Relaxed surfaces of InTi4N3 (P63/mmc)

Miller indices refer to the conventional cell with roughly a = 3.0 Å, c = 23.9 Å. A slab's termination, or an adsorbate's site, needn't be the most stable one. Unless it was free, the lattice is the bulk crystal's, which may come from another functional.

A (10-10) slab (8 In, 24 N and 32 Ti atoms), relaxed in r2SCAN with the first 40 atoms held:
64
Lattice="3.0204 0 0 0 23.9094 0 0 0 29.5228" pbc="T T F"
Ti 1.51 1.25 11.71
Ti 1.51 10.705 11.71
N 1.51 14.407 11.71
N 1.51 21.457 11.71
N 0 2.452 12.582
N 0 9.503 12.582
Ti 0 13.205 12.582
In 0 17.932 12.582
Ti 0 22.66 12.582
N 1.51 0 13.453
Ti 1.51 3.568 13.453
Ti 1.51 8.386 13.453
N 1.51 11.955 13.453
Ti 1.51 15.523 13.453
Ti 1.51 20.341 13.453
Ti 0 1.25 14.325
In 0 5.977 14.325
Ti 0 10.705 14.325
N 0 14.407 14.325
N 0 21.457 14.325
N 1.51 2.452 15.197
N 1.51 9.503 15.197
Ti 1.51 13.205 15.197
In 1.51 17.932 15.197
Ti 1.51 22.66 15.197
N 0 0 16.069
Ti 0 3.568 16.069
Ti 0 8.386 16.069
N 0 11.955 16.069
Ti 0 15.523 16.069
Ti 0 20.341 16.069
Ti 1.51 1.25 16.941
In 1.51 5.977 16.941
Ti 1.51 10.705 16.941
N 1.51 14.407 16.941
N 1.51 21.457 16.941
N 0 2.452 17.813
N 0 9.503 17.813
Ti 0 13.205 17.813
Ti 0 22.66 17.813
In 0 17.932 7.203
Ti 1.51 15.456 8.377
Ti 1.51 20.408 8.377
N 0 14.313 9.046
N 0 21.551 9.046
In 1.51 17.932 9.889
Ti 1.51 13.189 10.095
Ti 1.51 22.675 10.095
N 0 0.081 10.805
N 0 11.874 10.805
Ti 0 15.535 10.817
Ti 0 20.329 10.817
Ti 1.51 3.58 18.706
Ti 1.51 8.374 18.706
N 1.51 12.035 18.718
N 1.51 23.829 18.718
Ti 0 1.234 19.428
Ti 0 10.72 19.428
In 0 5.977 19.633
N 1.51 2.358 20.477
N 1.51 9.597 20.477
Ti 0 3.502 21.145
Ti 0 8.453 21.145
In 1.51 5.977 22.32

A (0001) slab (4 In, 12 N and 16 Ti atoms), relaxed in r2SCAN:
32
Lattice="3.0204 0 0 0 5.2316 0 0 0 38.6094" pbc="T T F"
In 1.51 5.123 7.382
Ti 1.51 2.554 9.746
Ti 0 5.183 9.797
N 1.51 0.834 10.911
N 0 3.421 10.865
Ti 0 1.701 12.085
Ti 1.51 4.309 12.082
N 1.51 2.565 13.335
N 0 5.181 13.336
Ti 1.51 0.82 14.579
Ti 0 3.438 14.577
N 0 1.692 15.782
N 1.51 4.308 15.783
Ti 1.51 2.563 16.894
Ti 0 5.179 16.895
In 1.51 0.82 19.305
In 0 3.436 19.305
Ti 1.51 2.563 21.714
Ti 0 5.179 21.716
N 0 1.692 22.827
N 1.51 4.308 22.827
Ti 1.51 0.823 24.032
Ti 0 3.436 24.03
N 1.51 2.565 25.273
N 0 5.181 25.274
Ti 0 1.693 26.527
Ti 1.51 4.317 26.525
N 1.51 0.805 27.744
N 0 3.45 27.699
Ti 1.51 2.568 28.813
Ti 0 5.169 28.863
In 0 2.507 31.227

A (10-11) slab (8 In, 24 N and 32 Ti atoms), relaxed in r2SCAN with the first 38 atoms held:
64
Lattice="3.0204 0 0 1.5102 24.052 0 0 0 29.6063" pbc="T T F"
N 3.02 8.688 11.634
Ti 3.02 12.368 12.036
N 1.51 20.666 12.067
Ti 1.51 7.483 12.379
Ti 3.02 0.294 12.47
In 3.02 17.067 12.551
N 1.51 11.03 12.767
In 3.02 4.994 12.984
Ti 3.02 21.767 13.065
Ti 1.51 14.578 13.155
N 1.51 1.394 13.467
Ti 3.02 9.693 13.498
Ti 1.51 19.367 13.679
N 3.02 13.373 13.901
N 1.51 22.914 14.067
N 1.51 8.403 14.234
Ti 3.02 2.409 14.455
Ti 1.51 12.083 14.637
N 3.02 20.382 14.667
Ti 3.02 7.199 14.979
Ti 1.51 0.01 15.07
In 1.51 16.783 15.151
N 3.02 10.746 15.367
In 1.51 4.709 15.584
Ti 1.51 21.482 15.665
Ti 3.02 14.293 15.756
N 3.02 1.11 16.068
Ti 1.51 9.409 16.098
Ti 3.02 19.082 16.28
N 1.51 13.088 16.501
N 3.02 22.63 16.668
N 3.02 8.119 16.834
Ti 1.51 2.125 17.056
Ti 3.02 11.799 17.237
N 1.51 20.097 17.268
Ti 1.51 6.914 17.58
Ti 1.51 23.777 17.67
N 1.51 10.461 17.968
In 3.02 17.653 7.206
Ti 1.51 15.065 8.109
N 3.02 13.853 8.649
Ti 1.51 19.988 8.641
N 3.02 21.054 9.431
Ti 1.51 12.636 9.574
In 1.51 17.363 9.876
N 3.02 11.271 10.185
Ti 3.02 14.881 10.545
Ti 1.51 22.055 10.595
Ti 1.51 10.065 11.039
Ti 3.02 19.644 11.059
N 1.51 13.657 11.315
N 3.02 23.282 11.45
Ti 3.02 21.306 18.136
In 3.02 4.401 18.304
Ti 3.02 9.123 18.572
N 1.51 0.832 18.657
N 1.51 22.285 19.223
N 1.51 7.91 19.489
Ti 3.02 1.856 19.719
Ti 3.02 6.712 20.044
Ti 3.02 23.471 20.099
In 1.51 4.28 21.115
N 3.02 0.365 21.279
Ti 1.51 1.401 22.019

A (10-12) slab (10 In, 30 N and 40 Ti atoms), relaxed in r2SCAN with the first 52 atoms held:
80
Lattice="3.0204 0 0 0 24.475 0 0 0 31.5575" pbc="T T F"
N 0 7.792 11.848
Ti 0 23.832 11.787
N 1.51 12.769 12.044
Ti 1.51 21.204 12.104
Ti 1.51 6.515 12.461
Ti 0 18.753 12.461
Ti 0 11.408 12.639
In 0 3.975 12.798
N 1.51 0.345 12.896
N 1.51 10.001 13.223
N 0 22.239 13.223
In 0 16.027 13.649
N 1.51 19.657 13.551
Ti 0 8.594 13.808
Ti 0 1.249 13.986
Ti 1.51 13.487 13.986
Ti 1.51 23.273 14.342
N 1.51 7.233 14.403
N 0 12.21 14.599
Ti 0 20.645 14.66
Ti 0 5.956 15.016
Ti 1.51 18.193 15.016
Ti 1.51 10.849 15.194
In 1.51 3.416 15.353
N 0 24.261 15.451
N 0 9.442 15.779
N 1.51 21.679 15.779
N 0 19.098 16.106
In 1.51 15.467 16.205
Ti 1.51 8.035 16.363
Ti 1.51 0.69 16.541
Ti 0 12.928 16.541
Ti 0 22.714 16.898
N 0 6.674 16.958
N 1.51 11.651 17.155
Ti 1.51 20.086 17.215
Ti 1.51 5.397 17.571
Ti 0 17.634 17.571
Ti 0 10.29 17.749
In 0 2.857 17.908
N 1.51 23.702 18.006
N 1.51 8.883 18.334
N 0 21.12 18.334
N 1.51 18.539 18.662
In 0 14.908 18.76
Ti 0 7.475 18.919
Ti 0 0.131 19.097
Ti 1.51 12.369 19.097
N 1.51 6.115 19.514
Ti 1.51 22.155 19.453
N 0 11.092 19.71
Ti 0 19.527 19.77
Ti 0 19.993 7.601
In 0 17.029 8.2
N 1.51 20.948 8.445
Ti 1.51 14.493 9.005
N 0 13.233 9.431
Ti 0 21.778 9.716
Ti 1.51 19.305 9.84
Ti 1.51 11.93 10.217
N 0 10.511 10.681
N 1.51 22.898 10.672
In 1.51 16.63 10.977
N 0 20.215 11.004
Ti 1.51 9.217 11.402
Ti 0 14.072 11.41
Ti 0 4.812 20.148
Ti 1.51 9.667 20.156
In 1.51 2.253 20.581
N 0 23.144 20.554
N 0 8.372 20.877
N 1.51 20.461 20.885
Ti 1.51 6.954 21.341
Ti 1.51 24.054 21.718
Ti 0 21.581 21.842
N 0 5.651 22.127
Ti 1.51 4.391 22.552
N 1.51 22.411 23.113
In 0 1.855 23.358
Ti 0 23.366 23.956
